SnPbSi2Te6 (P312)

SnPbSi2Te6 was modelled from SnSiTe3 (P-31m; itself a constructed crystal) by replacing 50% of the Sn by Pb in an ordered pattern.

Our DFT code relaxed the cell in r2SCAN+rVV10, with our DFT code's soft PAW datasets, plane waves to 500 eV, Gaussian smearing of 0.1 eV. That geometry also served for the hybrid HSE06 (our DFT code) and the hybrid HSEsol (our DFT code). A copy was also relaxed with rVV10 (our DFT code).

Computing times, on virtual CPUs of a shared Intel Xeon server
Method | k-points | One run
r2SCAN+rVV10 (our DFT code) | 5×5×4 | 2.1 min on 1 CPU
r2SCAN+rVV10 (VASP) | 5×5×4 | not given
rVV10 (our DFT code) | 5×5×4 | 77 s on 1 CPU
r2SCAN+rVV10+SOC (our DFT code) | 5×5×4 | 81 s on 4 CPUs
HSE06 (our DFT code) | 5×5×4 | 3.2 min on 6 CPUs
HSEsol (our DFT code) | 5×5×4 | 1.9 min on 6 CPUs
One run is the wall time to compute the 10-atom cell from scratch, at fixed geometry with those k-points, plus any analysis of its bands, orbitals and charges, which differs between methods.

HSE06 tends to make a metal's bands too wide and its moments too large, so a GGA is often nearer to measurement. HSEsol tends to make a metal's bands too wide and its moments too large, so a GGA is often nearer to measurement. HSEsol is HSE06's screened hybrid on PBEsol in place of PBE. The density of states is a broadened average over interpolated bands, and can be 20% or more from the value at the Fermi level itself.

Formation energy (eV/atom): r2SCAN+rVV10 gives −0.213, rVV10 gives −0.145
Volume per atom (Å³): r2SCAN+rVV10 gives 32.71, rVV10 gives 33.18
Bulk modulus (GPa): rVV10 gives 25
Density of states within 0.4 eV of E_F (states/eV per atom): r2SCAN+rVV10 gives 0.30, HSE06 gives 0.23, rVV10 gives 0.46, HSEsol gives 0.24
Shear modulus (GPa): rVV10 gives 7

It has no band gap in r2SCAN+rVV10, and the states at the Fermi level are mainly Te p. It has none in HSE06 or HSEsol either. BEEF-vdW in the program VASP disagrees on the volume per atom, giving 36.12 Å³. LDA in the program VASP disagrees on the volume per atom, giving 30.02 Å³.

At 0 K, r2SCAN+rVV10 finds no imaginary vibration at the zone centre.

The crystal is trigonal (P312). Its primitive cell in extended XYZ format, in Å:
10
Lattice="7.1788 0 0 -3.5894 6.217 0 0 0 7.329" pbc="T T T"
Si 0 0 1.167
Si 0 0 6.162
Pb 0 4.145 0
Sn 3.589 2.072 0
Te 2.376 0.142 1.977
Te 4.803 0.142 5.352
Te 5.868 1.987 1.977
Te 4.655 4.089 5.352
Te 2.524 4.089 1.977
Te 1.311 1.987 5.352